Relaxed structures from a DFT study of Rh on Cu's site at the top of the slip by 1/6[11-2] on (111) in Cu (Fm-3m)

They can include metastable forms and reference structures, such as a clean host or a free molecule. Learned potentials proposed many of the starting structures, and made any amorphous part.

A guest at one site (Cu131Rh), relaxed in r2SCAN with the slip held:
132
Lattice="7.5852 -4.3793 0 0 8.7586 0 -0.5942 -0.343 22.775" pbc="T T T"
Cu 6.32 -3.648 0.995
Cu 2.528 -1.459 0.993
Cu 5.057 -1.46 0.995
Cu 1.264 0.73 0.994
Cu 3.793 0.729 0.993
Cu 6.322 0.73 0.995
Cu 0.001 2.919 0.993
Cu 2.528 2.92 0.993
Cu 5.056 2.919 0.993
Cu 1.264 5.11 0.995
Cu 3.793 5.11 0.995
Cu 0.001 7.298 0.995
Cu 5.057 -2.919 3.062
Cu 1.264 -0.73 3.058
Cu 3.793 -0.73 3.056
Cu 6.322 -0.731 3.057
Cu 0 1.46 3.058
Cu 2.528 1.46 3.053
Cu 5.057 1.459 3.055
Cu 1.264 3.65 3.056
Cu 3.792 3.649 3.055
Cu 6.32 3.649 3.056
Cu 0.001 5.839 3.062
Cu 2.528 5.841 3.057
Cu 3.793 -2.185 5.124
Cu 6.324 -2.19 5.125
Cu -0.003 -0.002 5.119
Cu 2.529 0 5.117
Cu 5.06 -0.002 5.117
Cu 1.264 2.19 5.117
Cu 3.793 2.19 5.114
Cu 6.318 2.187 5.12
Cu 0.004 4.377 5.124
Cu 2.528 4.383 5.117
Cu 5.052 4.378 5.12
Cu 1.265 6.572 5.125
Cu 6.312 -3.654 7.182
Cu 2.529 -1.453 7.193
Cu 5.061 -1.459 7.189
Cu 1.253 0.723 7.171
Cu 3.804 0.724 7.169
Cu 6.328 0.724 7.182
Cu 0.006 2.916 7.193
Cu 2.53 2.933 7.169
Cu 5.054 2.918 7.182
Cu 1.267 5.112 7.189
Cu 3.791 5.118 7.182
Cu -0.009 7.293 7.182
Cu 5.093 1.459 9.247
Cu 3.81 3.681 9.247
Cu 5.054 -2.915 9.256
Cu 1.237 -0.758 9.251
Cu 3.808 -0.744 9.272
Cu 6.328 -0.732 9.258
Cu -0.038 1.45 9.251
Rh 2.528 1.46 9.284
Cu 6.312 3.645 9.253
Cu 1.26 3.67 9.272
Cu 0.003 5.834 9.256
Cu 2.53 5.846 9.258
Cu 4.47 -1.815 11.391
Cu 6.994 -1.798 11.384
Cu 0.684 0.395 11.368
Cu 3.208 0.362 11.437
Cu 5.724 0.385 11.383
Cu 1.918 2.597 11.437
Cu 4.448 2.568 11.363
Cu 6.991 2.579 11.377
Cu 0.663 4.779 11.391
Cu 3.195 4.765 11.383
Cu 5.729 4.765 11.377
Cu 1.94 6.956 11.384
Cu 6.993 -3.263 13.444
Cu 6.987 1.121 13.45
Cu 5.724 3.305 13.437
Cu 4.464 5.49 13.45
Cu 0.671 7.687 13.444
Cu 3.203 -1.082 13.467
Cu 5.727 -1.073 13.45
Cu 1.931 1.115 13.461
Cu 4.466 1.119 13.46
Cu 0.664 3.315 13.467
Cu 3.202 3.308 13.46
Cu 1.934 5.496 13.45
Cu 5.726 -2.532 15.511
Cu 1.933 -0.344 15.517
Cu 4.463 -0.343 15.521
Cu 6.987 -0.34 15.519
Cu 0.668 1.846 15.517
Cu 3.198 1.846 15.52
Cu 5.728 1.85 15.515
Cu 1.935 4.037 15.521
Cu 4.467 4.036 15.515
Cu 6.99 4.036 15.509
Cu 0.67 6.225 15.511
Cu 3.199 6.221 15.519
Cu 4.463 -1.803 17.579
Cu 6.99 -1.803 17.578
Cu 0.668 0.386 17.578
Cu 3.198 0.386 17.581
Cu 5.726 0.389 17.58
Cu 1.934 2.577 17.581
Cu 4.463 2.577 17.579
Cu 6.992 2.576 17.577
Cu 0.67 4.767 17.579
Cu 3.2 4.765 17.58
Cu 5.727 4.768 17.577
Cu 1.934 6.955 17.578
Cu 6.991 -3.263 19.643
Cu 3.198 -1.073 19.643
Cu 5.727 -1.072 19.641
Cu 1.933 1.116 19.642
Cu 4.462 1.117 19.644
Cu 6.991 1.117 19.643
Cu 0.67 3.306 19.643
Cu 3.198 3.306 19.644
Cu 5.728 3.307 19.639
Cu 1.935 5.496 19.641
Cu 4.463 5.496 19.643
Cu 0.67 7.686 19.643
Cu 5.726 -2.532 21.705
Cu 1.934 -0.343 21.705
Cu 4.463 -0.343 21.706
Cu 6.99 -0.343 21.706
Cu 0.67 1.846 21.705
Cu 3.198 1.846 21.706
Cu 5.727 1.847 21.705
Cu 1.934 4.037 21.706
Cu 4.464 4.036 21.705
Cu 6.99 4.036 21.706
Cu 0.671 6.225 21.705
Cu 3.198 6.225 21.706

A guest at one site (Cu131Rh), relaxed in r2SCAN with the slip held:
132
Lattice="7.5852 -4.3793 0 0 8.7586 0 -0.5942 -0.343 22.775" pbc="T T T"
Cu 6.321 -3.65 0.991
Cu 2.529 -1.46 0.99
Cu 5.058 -1.461 0.99
Cu 1.264 0.73 0.988
Cu 3.793 0.73 0.99
Cu 6.321 0.73 0.995
Cu 0 2.92 0.99
Cu 2.528 2.92 0.99
Cu 5.055 2.919 0.99
Cu 1.264 5.111 0.99
Cu 3.793 5.109 0.995
Cu -0.001 7.299 0.991
Cu 1.264 -0.731 3.049
Cu -0.001 1.461 3.049
Cu 2.53 1.46 3.05
Cu 5.059 -2.921 3.057
Cu 3.796 -0.732 3.051
Cu 6.324 -0.731 3.057
Cu 5.055 1.458 3.057
Cu 3.79 3.648 3.057
Cu 6.317 3.647 3.052
Cu 1.264 3.654 3.051
Cu 0 5.842 3.057
Cu 2.529 5.842 3.057
Cu 3.797 -2.193 5.121
Cu 6.322 -2.191 5.123
Cu -0.015 -0.008 5.098
Cu 2.543 -0.009 5.098
Cu 5.062 -0.002 5.121
Cu 1.264 2.207 5.098
Cu 3.791 2.189 5.123
Cu 6.316 2.186 5.121
Cu 0 4.385 5.121
Cu 2.529 4.385 5.121
Cu 5.051 4.377 5.121
Cu 1.264 6.571 5.123
Cu 6.294 -3.649 7.192
Cu 2.543 -1.483 7.193
Cu 5.057 -1.46 7.192
Rh 1.264 0.73 7.191
Cu 3.82 0.73 7.192
Cu 6.321 0.729 7.192
Cu -0.013 2.944 7.193
Cu 2.542 2.943 7.192
Cu 5.056 2.919 7.192
Cu 1.264 5.11 7.192
Cu 3.792 5.11 7.192
Cu -0.014 7.275 7.192
Cu 5.051 -2.918 9.264
Cu 1.264 -0.745 9.289
Cu 3.792 -0.729 9.263
Cu 6.317 -0.729 9.266
Cu -0.013 1.467 9.289
Cu 2.545 1.469 9.287
Cu 5.063 1.461 9.264
Cu 1.264 3.649 9.263
Cu 6.32 3.649 9.261
Cu 3.797 3.654 9.264
Cu -0.002 5.833 9.264
Cu 2.527 5.835 9.266
Cu 4.461 -1.803 11.384
Cu 6.987 -1.799 11.395
Cu 0.671 0.387 11.392
Cu 3.201 0.385 11.394
Cu 5.725 0.387 11.386
Cu 1.934 2.58 11.394
Cu 4.462 2.576 11.382
Cu 6.993 2.577 11.385
Cu 0.669 4.765 11.384
Cu 3.198 4.764 11.386
Cu 5.728 4.768 11.385
Cu 1.936 6.951 11.395
Cu 6.991 1.116 13.449
Cu 5.726 3.306 13.449
Cu 4.462 5.496 13.449
Cu 6.991 -3.263 13.453
Cu 3.199 -1.073 13.453
Cu 5.724 -1.072 13.454
Cu 1.934 1.117 13.454
Cu 4.464 1.118 13.453
Cu 0.67 3.307 13.453
Cu 3.201 3.307 13.453
Cu 1.934 5.493 13.454
Cu 0.67 7.686 13.453
Cu 5.727 -2.533 15.513
Cu 1.935 -0.343 15.515
Cu 4.462 -0.342 15.515
Cu 6.991 -0.343 15.514
Cu 0.67 1.847 15.515
Cu 3.199 1.847 15.514
Cu 5.728 1.846 15.515
Cu 1.935 4.035 15.515
Cu 4.463 4.038 15.515
Cu 6.99 4.036 15.514
Cu 0.67 6.226 15.513
Cu 3.198 6.226 15.514
Cu 4.463 -1.803 17.575
Cu 6.991 -1.803 17.578
Cu 0.669 0.386 17.576
Cu 3.198 0.387 17.578
Cu 5.727 0.387 17.578
Cu 1.934 2.576 17.578
Cu 4.463 2.577 17.575
Cu 6.991 2.577 17.578
Cu 0.671 4.766 17.575
Cu 3.198 4.766 17.578
Cu 5.727 4.766 17.578
Cu 1.934 6.956 17.578
Cu 6.991 -3.263 19.64
Cu 3.199 -1.073 19.64
Cu 5.726 -1.073 19.64
Cu 1.934 1.117 19.64
Cu 4.463 1.117 19.64
Cu 6.992 1.116 19.639
Cu 0.67 3.307 19.64
Cu 3.199 3.306 19.64
Cu 5.726 3.306 19.641
Cu 1.933 5.496 19.64
Cu 4.462 5.497 19.639
Cu 0.67 7.686 19.64
Cu 5.727 -2.533 21.703
Cu 1.935 -0.343 21.702
Cu 4.463 -0.343 21.703
Cu 6.99 -0.343 21.703
Cu 0.67 1.847 21.702
Cu 3.198 1.846 21.702
Cu 5.727 1.846 21.704
Cu 1.935 4.036 21.703
Cu 4.462 4.037 21.704
Cu 6.991 4.036 21.702
Cu 0.67 6.226 21.703
Cu 3.198 6.225 21.703

A guest at one site (Cu131Rh), relaxed in r2SCAN with the slip held:
132
Lattice="7.5852 -4.3793 0 0 8.7586 0 -0.5942 -0.343 22.775" pbc="T T T"
Cu 6.32 -3.649 0.984
Cu 2.532 -1.462 0.986
Cu 5.06 -1.461 0.991
Cu 1.265 0.731 0.985
Cu 3.79 0.728 0.991
Cu 6.32 0.733 0.992
Cu 0 2.924 0.986
Cu 2.526 2.918 0.991
Cu 5.053 2.917 0.987
Cu 1.265 5.112 0.991
Cu 3.795 5.107 0.992
Cu 0 7.298 0.984
Cu 1.279 -0.739 3.033
Cu 0 1.477 3.033
Cu 6.306 3.641 3.033
Cu 5.058 -2.921 3.058
Cu 3.798 -0.732 3.055
Cu 6.321 -0.724 3.055
Cu 2.527 1.459 3.058
Cu 5.052 1.456 3.056
Cu 3.787 3.647 3.056
Cu 1.265 3.655 3.055
Cu 0 5.841 3.058
Cu 2.533 5.836 3.055
Cu 3.793 -2.19 5.127
Cu 6.307 -2.166 5.128
Rh 0 0 5.127
Cu 2.556 0 5.127
Cu 5.057 0 5.127
Cu 1.278 2.214 5.127
Cu 3.793 2.19 5.127
Cu 6.307 2.166 5.127
Cu 0 4.379 5.127
Cu 2.528 4.38 5.127
Cu 5.029 4.379 5.127
Cu 1.278 6.545 5.128
Cu 6.307 -3.641 7.221
Cu 2.527 -1.459 7.196
Cu 5.052 -1.457 7.199
Cu 1.279 0.738 7.22
Cu 3.798 0.732 7.198
Cu 6.32 0.724 7.199
Cu 0 2.918 7.196
Cu 2.533 2.923 7.198
Cu 5.058 2.92 7.195
Cu 1.264 5.104 7.199
Cu 3.787 5.112 7.199
Cu 0 7.282 7.221
Cu 5.053 -2.918 9.269
Cu 1.265 -0.73 9.271
Cu 3.791 -0.729 9.264
Cu 6.321 -0.733 9.264
Cu 0 1.461 9.271
Cu 2.533 1.462 9.268
Cu 5.06 1.461 9.263
Cu 1.264 3.647 9.264
Cu 6.319 3.648 9.27
Cu 3.795 3.651 9.263
Cu 0 5.835 9.269
Cu 2.526 5.84 9.264
Cu 4.46 -1.802 11.386
Cu 6.991 -1.802 11.388
Cu 0.67 0.387 11.388
Cu 3.2 0.387 11.386
Cu 5.727 0.386 11.383
Cu 1.935 2.577 11.386
Cu 4.462 2.576 11.384
Cu 6.992 2.577 11.387
Cu 0.67 4.764 11.386
Cu 3.197 4.767 11.383
Cu 5.728 4.767 11.387
Cu 1.935 6.955 11.388
Cu 5.726 -1.073 13.45
Cu 1.934 1.117 13.449
Cu 4.464 1.116 13.45
Cu 6.991 1.117 13.448
Cu 3.198 3.308 13.45
Cu 5.726 3.306 13.449
Cu 1.934 5.496 13.45
Cu 4.462 5.496 13.448
Cu 6.991 -3.262 13.451
Cu 3.198 -1.072 13.451
Cu 0.671 3.306 13.451
Cu 0.671 7.685 13.451
Cu 5.726 -2.533 15.512
Cu 1.934 -0.343 15.513
Cu 4.463 -0.343 15.513
Cu 6.991 -0.343 15.51
Cu 0.67 1.846 15.513
Cu 3.199 1.847 15.51
Cu 5.727 1.847 15.513
Cu 1.934 4.037 15.513
Cu 4.463 4.036 15.513
Cu 6.99 4.036 15.511
Cu 0.669 6.226 15.512
Cu 3.199 6.226 15.51
Cu 4.462 -1.803 17.575
Cu 6.991 -1.802 17.574
Cu 0.67 0.387 17.574
Cu 3.199 0.387 17.575
Cu 5.727 0.386 17.574
Cu 1.935 2.576 17.575
Cu 4.462 2.576 17.576
Cu 6.991 2.577 17.575
Cu 0.669 4.766 17.575
Cu 3.198 4.767 17.574
Cu 5.727 4.766 17.575
Cu 1.935 6.956 17.574
Cu 6.991 -3.262 19.637
Cu 3.199 -1.073 19.638
Cu 5.726 -1.073 19.638
Cu 1.934 1.116 19.637
Cu 4.463 1.116 19.638
Cu 6.991 1.117 19.637
Cu 0.67 3.306 19.638
Cu 3.198 3.307 19.638
Cu 5.727 3.306 19.637
Cu 1.934 5.495 19.638
Cu 4.463 5.496 19.637
Cu 0.671 7.685 19.637
Cu 5.727 -2.532 21.7
Cu 1.935 -0.343 21.7
Cu 4.463 -0.343 21.704
Cu 6.991 -0.342 21.7
Cu 0.67 1.847 21.7
Cu 3.197 1.846 21.7
Cu 5.726 1.847 21.7
Cu 1.934 4.036 21.704
Cu 4.462 4.036 21.7
Cu 6.991 4.036 21.698
Cu 0.67 6.226 21.7
Cu 3.2 6.225 21.7

A guest at one site (Cu131Rh), relaxed in r2SCAN with the slip held:
132
Lattice="7.5852 -4.3793 0 0 8.7586 0 -0.5942 -0.343 22.775" pbc="T T T"
Cu 6.293 -3.649 0.997
Cu 2.542 -1.484 0.997
Cu 5.057 -1.46 0.997
Rh 1.264 0.73 0.997
Cu 3.82 0.73 0.997
Cu 6.321 0.73 0.997
Cu -0.014 2.944 0.997
Cu 2.542 2.943 0.997
Cu 5.057 2.92 0.997
Cu 1.264 5.109 0.997
Cu 3.792 5.109 0.997
Cu -0.014 7.275 0.997
Cu 5.051 -2.917 3.069
Cu 1.264 -0.747 3.091
Cu 3.791 -0.729 3.066
Cu 6.316 -0.727 3.069
Cu -0.015 1.468 3.091
Cu 2.543 1.468 3.091
Cu 5.062 1.462 3.069
Cu 1.264 3.648 3.066
Cu 3.797 3.653 3.069
Cu 6.322 3.65 3.066
Cu 0 5.833 3.069
Cu 2.529 5.833 3.069
Cu 3.79 -2.189 5.133
Cu 6.317 -2.187 5.138
Cu -0.001 -0.001 5.139
Cu 2.529 -0.001 5.14
Cu 5.055 0.002 5.133
Cu 1.264 2.191 5.14
Cu 3.797 2.192 5.137
Cu 6.324 2.191 5.133
Cu 0 4.376 5.133
Cu 2.529 4.377 5.133
Cu 5.059 4.381 5.133
Cu 1.264 6.564 5.138
Cu 6.321 -3.649 7.199
Cu 2.528 -1.46 7.199
Cu 5.056 -1.459 7.198
Cu 1.264 0.73 7.201
Cu 3.793 0.731 7.198
Cu 6.321 0.73 7.194
Cu 0 2.92 7.199
Cu 2.529 2.919 7.198
Cu 5.058 2.92 7.199
Cu 1.264 5.108 7.198
Cu 3.792 5.109 7.194
Cu 0 7.299 7.199
Cu 5.056 -2.92 9.261
Cu 1.264 -0.731 9.263
Cu 3.792 -0.729 9.262
Cu 6.321 -0.729 9.262
Cu -0.001 1.46 9.263
Cu 2.529 1.46 9.263
Cu 5.057 1.459 9.261
Cu 1.264 3.649 9.262
Cu 6.321 3.65 9.263
Cu 3.792 3.65 9.261
Cu -0.001 5.839 9.261
Cu 2.529 5.839 9.262
Cu 4.463 -1.803 11.379
Cu 6.991 -1.803 11.382
Cu 0.67 0.387 11.381
Cu 3.198 0.387 11.382
Cu 5.727 0.387 11.382
Cu 1.934 2.576 11.382
Cu 4.463 2.576 11.379
Cu 6.991 2.577 11.382
Cu 0.671 4.767 11.379
Cu 3.198 4.766 11.382
Cu 5.727 4.766 11.382
Cu 1.934 6.956 11.382
Cu 6.991 -3.263 13.445
Cu 3.199 -1.073 13.445
Cu 5.726 -1.073 13.445
Cu 1.934 1.117 13.445
Cu 4.463 1.117 13.445
Cu 6.992 1.116 13.444
Cu 0.67 3.307 13.445
Cu 3.199 3.306 13.445
Cu 5.726 3.306 13.446
Cu 1.933 5.496 13.445
Cu 4.462 5.497 13.444
Cu 0.67 7.686 13.445
Cu 5.727 -2.533 15.507
Cu 1.935 -0.343 15.507
Cu 4.463 -0.343 15.508
Cu 6.99 -0.343 15.508
Cu 0.67 1.847 15.507
Cu 3.198 1.846 15.506
Cu 5.727 1.846 15.508
Cu 1.935 4.036 15.508
Cu 4.462 4.037 15.508
Cu 6.991 4.036 15.507
Cu 0.67 6.226 15.507
Cu 3.198 6.225 15.508
Cu 4.464 -1.804 17.569
Cu 6.991 -1.802 17.569
Cu 0.67 0.387 17.567
Cu 3.199 0.387 17.569
Cu 5.727 0.387 17.574
Cu 1.934 2.577 17.569
Cu 4.461 2.576 17.569
Cu 6.99 2.577 17.57
Cu 0.67 4.768 17.569
Cu 3.198 4.766 17.574
Cu 5.727 4.766 17.57
Cu 1.935 6.956 17.569
Cu 6.99 -3.262 19.629
Cu 3.202 -1.075 19.63
Cu 5.73 -1.074 19.636
Cu 1.936 1.117 19.629
Cu 4.46 1.115 19.636
Cu 6.991 1.119 19.636
Cu 0.67 3.311 19.63
Cu 3.196 3.305 19.636
Cu 5.723 3.304 19.631
Cu 1.935 5.499 19.636
Cu 4.465 5.494 19.636
Cu 0.67 7.684 19.629
Cu 5.728 -2.534 21.703
Cu 1.949 -0.352 21.678
Cu 4.468 -0.346 21.7
Cu 6.991 -0.337 21.7
Cu 3.197 1.846 21.703
Cu 5.722 1.843 21.7
Cu 0.67 1.864 21.678
Cu 1.935 4.042 21.7
Cu 4.457 4.034 21.7
Cu 6.976 4.028 21.678
Cu 0.67 6.228 21.703
Cu 3.203 6.223 21.7

A guest at one site (Cu131Rh), relaxed in r2SCAN with the slip held:
132
Lattice="7.5852 -4.3793 0 0 8.7586 0 -0.5942 -0.343 22.775" pbc="T T T"
Cu 6.326 -3.646 1.003
Cu 2.528 -1.466 1.004
Cu 5.057 -1.465 1.004
Cu 1.266 0.731 1.001
Cu 3.793 0.713 1.026
Cu 6.319 0.731 1.001
Cu -0.005 2.922 1.004
Cu 2.514 2.928 1.026
Cu 5.071 2.928 1.026
Cu 1.259 5.112 1.004
Cu 3.793 5.107 1.001
Cu 0.005 7.301 1.003
Cu 5.057 -2.922 3.068
Cu 1.267 -0.729 3.068
Cu 3.793 -0.734 3.073
Cu 6.318 -0.729 3.068
Cu 0.002 1.462 3.068
Cu 2.527 1.459 3.074
Cu 5.058 1.459 3.075
Cu 1.26 3.652 3.073
Cu 3.792 3.651 3.075
Cu 6.325 3.652 3.072
Cu -0.002 5.841 3.068
Cu 2.528 5.836 3.068
Cu 3.793 -2.191 5.134
Cu 6.321 -2.189 5.13
Cu 0.001 0.001 5.134
Cu 2.528 0 5.134
Cu 5.057 0 5.134
Cu 1.264 2.19 5.134
Cu 3.792 2.19 5.136
Cu 6.321 2.19 5.134
Cu -0.001 4.38 5.134
Cu 2.528 4.379 5.134
Cu 5.057 4.379 5.134
Cu 1.264 6.569 5.13
Cu 6.321 -3.649 7.195
Cu 2.528 -1.46 7.195
Cu 5.057 -1.46 7.195
Cu 1.265 0.73 7.197
Cu 3.793 0.729 7.196
Cu 6.321 0.73 7.196
Cu 0 2.919 7.195
Cu 2.528 2.92 7.196
Cu 5.057 2.92 7.196
Cu 1.264 5.11 7.195
Cu 3.793 5.109 7.196
Cu 0.001 7.298 7.195
Cu 5.056 -2.919 9.26
Cu 1.264 -0.73 9.26
Cu 3.792 -0.73 9.26
Cu 6.322 -0.729 9.259
Cu 0 1.459 9.26
Cu 2.529 1.46 9.26
Cu 5.057 1.46 9.26
Cu 1.264 3.649 9.26
Cu 3.793 3.649 9.26
Cu 6.321 3.65 9.259
Cu 0 5.838 9.26
Cu 2.529 5.839 9.259
Cu 4.462 -1.803 11.379
Cu 6.991 -1.802 11.378
Cu 0.67 0.387 11.38
Cu 3.198 0.387 11.378
Cu 5.727 0.387 11.378
Cu 1.934 2.576 11.378
Cu 4.462 2.576 11.378
Cu 6.991 2.577 11.378
Cu 0.669 4.766 11.379
Cu 3.199 4.767 11.378
Cu 5.727 4.766 11.378
Cu 1.935 6.955 11.378
Cu 6.99 -3.262 13.443
Cu 3.198 -1.072 13.442
Cu 5.727 -1.073 13.443
Cu 1.934 1.117 13.442
Cu 4.463 1.116 13.442
Cu 6.991 1.117 13.443
Cu 0.67 3.306 13.442
Cu 3.198 3.307 13.442
Cu 5.726 3.306 13.442
Cu 1.934 5.496 13.443
Cu 4.463 5.496 13.443
Cu 0.67 7.685 13.443
Cu 5.727 -2.533 15.508
Cu 1.934 -0.343 15.505
Cu 4.463 -0.343 15.504
Cu 6.992 -0.344 15.504
Cu 0.67 1.846 15.505
Cu 3.199 1.847 15.502
Cu 5.727 1.847 15.504
Cu 1.934 4.037 15.504
Cu 4.463 4.036 15.504
Cu 6.99 4.036 15.504
Cu 0.67 6.226 15.508
Cu 3.198 6.227 15.504
Cu 4.463 -1.8 17.57
Cu 6.993 -1.805 17.571
Cu 0.666 0.385 17.566
Cu 3.199 0.386 17.563
Cu 5.731 0.385 17.565
Cu 1.933 2.577 17.563
Cu 4.464 2.577 17.564
Cu 6.989 2.575 17.57
Cu 0.673 4.765 17.57
Cu 3.198 4.771 17.565
Cu 5.724 4.765 17.57
Cu 1.934 6.959 17.571
Cu 6.986 -3.265 19.635
Cu 3.198 -1.071 19.637
Cu 5.732 -1.076 19.634
Cu 1.92 1.108 19.612
Cu 4.477 1.108 19.612
Cu 6.996 1.114 19.635
Cu 0.672 3.305 19.637
Cu 3.198 3.323 19.612
Cu 5.725 3.306 19.637
Cu 1.934 5.502 19.634
Cu 4.463 5.502 19.635
Cu 0.665 7.682 19.635
Cu 5.727 -2.532 21.707
Cu 1.92 -0.367 21.707
Cu 4.476 -0.367 21.707
Cu 6.991 -0.343 21.707
Cu 0.642 1.847 21.707
Rh 3.198 1.847 21.707
Cu 5.754 1.847 21.707
Cu 6.991 4.036 21.707
Cu 1.92 4.06 21.707
Cu 4.476 4.06 21.707
Cu 0.67 6.226 21.707
Cu 3.198 6.226 21.707
